Relaxed structures: Nb10Mo

Films of Nb10Mo with (001) faces were cut to different thicknesses. Each has the bulk's composition, and bare surfaces. Indices refer to the conventional cell of the ordered crystal (C2/m). On the cubic axes of the simpler crystal in which Nb and Mo aren't told apart, (001) is of the type {433}. The in-plane lattice was held at the bulk's, and all atoms relaxed.

The (001) surface of Nb10Mo (C2/m), 6.2 Å film, relaxed in r2SCAN:
11
Lattice="4.6424 0 0 -2.3212 6.7469 0 0 0 18.514" pbc="T T F"
Nb 0 3.344 6.759
Nb 0 5.983 7.126
Nb 2.321 2.039 7.602
Nb 2.321 4.777 8.17
Nb 0 0.889 8.675
Mo 0 3.594 9.257
Nb 0 6.299 9.838
Nb 2.321 2.411 10.344
Nb 2.321 5.149 10.912
Nb 0 1.204 11.388
Nb 0 3.844 11.755

The (001) surface of Nb10Mo (C2/m), 6.2 Å film, relaxed in PBEsol:
11
Lattice="4.6025 0 0 -2.3012 6.6889 0 0 0 18.514" pbc="T T F"
Nb 0 3.303 6.764
Nb 0 5.926 7.149
Nb 2.301 2.022 7.62
Nb 2.301 4.74 8.179
Nb 0 0.877 8.674
Mo 0 3.563 9.257
Nb 0 6.249 9.84
Nb 2.301 2.386 10.335
Nb 2.301 5.104 10.894
Nb 0 1.2 11.365
Nb 0 3.823 11.75

The (001) surface of Nb10Mo (C2/m), 12.3 Å film, relaxed in r2SCAN:
22
Lattice="4.6424 0 0 -2.3212 6.7469 0 0 0 24.685" pbc="T T F"
Nb 0 3.379 6.769
Nb 0 6.047 7.128
Nb 2.321 2.081 7.598
Nb 2.321 4.777 8.147
Nb 0 0.903 8.593
Mo 0 3.651 9.282
Nb 0 6.368 9.775
Nb 2.321 2.433 10.347
Nb 2.321 5.242 10.948
Nb 0 1.243 11.496
Nb 0 3.993 12.04
Nb 2.321 0.041 12.645
Nb 2.321 2.792 13.189
Nb 2.321 5.539 13.737
Nb 0 1.601 14.338
Nb 0 4.414 14.91
Mo 2.321 0.384 15.403
Nb 2.321 3.131 16.092
Nb 2.321 6.004 16.538
Nb 0 1.954 17.087
Nb 0 4.734 17.557
Nb 2.321 0.656 17.916

The (001) surface of Nb10Mo (C2/m), 12.3 Å film, relaxed in PBEsol:
22
Lattice="4.6025 0 0 -2.3012 6.6889 0 0 0 24.685" pbc="T T F"
Nb 0 3.321 6.807
Nb 0 5.975 7.177
Nb 2.301 2.055 7.641
Nb 2.301 4.728 8.178
Nb 0 0.881 8.628
Mo 0 3.609 9.309
Nb 0 6.307 9.8
Nb 2.301 2.405 10.367
Nb 2.301 5.191 10.952
Nb 0 1.23 11.497
Nb 0 3.96 12.049
Nb 2.301 0.04 12.636
Nb 2.301 2.77 13.188
Nb 2.301 5.498 13.733
Nb 0 1.595 14.318
Nb 0 4.382 14.885
Mo 2.301 0.391 15.376
Nb 2.301 3.119 16.057
Nb 2.301 5.961 16.507
Nb 0 1.945 17.044
Nb 0 4.714 17.508
Nb 2.301 0.679 17.878

The (001) surface of Nb10Mo (C2/m), 18.5 Å film, relaxed in r2SCAN:
33
Lattice="4.6424 0 0 -2.3212 6.7469 0 0 0 30.8561" pbc="T T F"
Nb 0 3.389 6.734
Nb 0 6.038 7.098
Nb 2.321 2.086 7.579
Nb 2.321 4.783 8.131
Nb 0 0.917 8.582
Mo 0 3.661 9.251
Nb 0 6.371 9.746
Nb 2.321 2.436 10.319
Nb 2.321 5.244 10.914
Nb 0 1.231 11.469
Nb 0 3.999 11.999
Nb 2.321 0.063 12.639
Nb 2.321 2.814 13.162
Nb 2.321 5.564 13.709
Nb 0 1.6 14.313
Nb 0 4.449 14.871
Mo 2.321 0.441 15.428
Nb 2.321 3.179 15.985
Nb 2.321 6.028 16.543
Nb 0 2.065 17.147
Nb 0 4.814 17.694
Nb 2.321 0.818 18.217
Nb 2.321 3.629 18.857
Nb 2.321 6.398 19.388
Nb 0 2.384 19.943
Nb 0 5.192 20.537
Nb 2.321 1.257 21.11
Mo 2.321 3.968 21.605
Nb 2.321 6.711 22.274
Nb 0 2.845 22.725
Nb 0 5.542 23.277
Nb 2.321 1.59 23.758
Nb 2.321 4.24 24.122

The (001) surface of Nb10Mo (C2/m), 18.5 Å film, relaxed in PBEsol:
33
Lattice="4.6025 0 0 -2.3012 6.6889 0 0 0 30.8561" pbc="T T F"
Nb 0 3.329 6.81
Nb 0 5.966 7.185
Nb 2.301 2.056 7.661
Nb 2.301 4.73 8.198
Nb 0 0.891 8.651
Mo 0 3.616 9.315
Nb 0 6.308 9.81
Nb 2.301 2.403 10.377
Nb 2.301 5.187 10.955
Nb 0 1.217 11.507
Nb 0 3.961 12.047
Nb 2.301 0.056 12.666
Nb 2.301 2.787 13.194
Nb 2.301 5.521 13.737
Nb 0 1.587 14.321
Nb 0 4.406 14.877
Mo 2.301 0.437 15.428
Nb 2.301 3.157 15.979
Nb 2.301 5.976 16.535
Nb 0 2.042 17.119
Nb 0 4.776 17.662
Nb 2.301 0.818 18.19
Nb 2.301 3.602 18.809
Nb 2.301 6.345 19.349
Nb 0 2.376 19.901
Nb 0 5.16 20.479
Nb 2.301 1.255 21.046
Mo 2.301 3.947 21.541
Nb 2.301 6.672 22.205
Nb 0 2.832 22.658
Nb 0 5.507 23.195
Nb 2.301 1.596 23.671
Nb 2.301 4.234 24.046
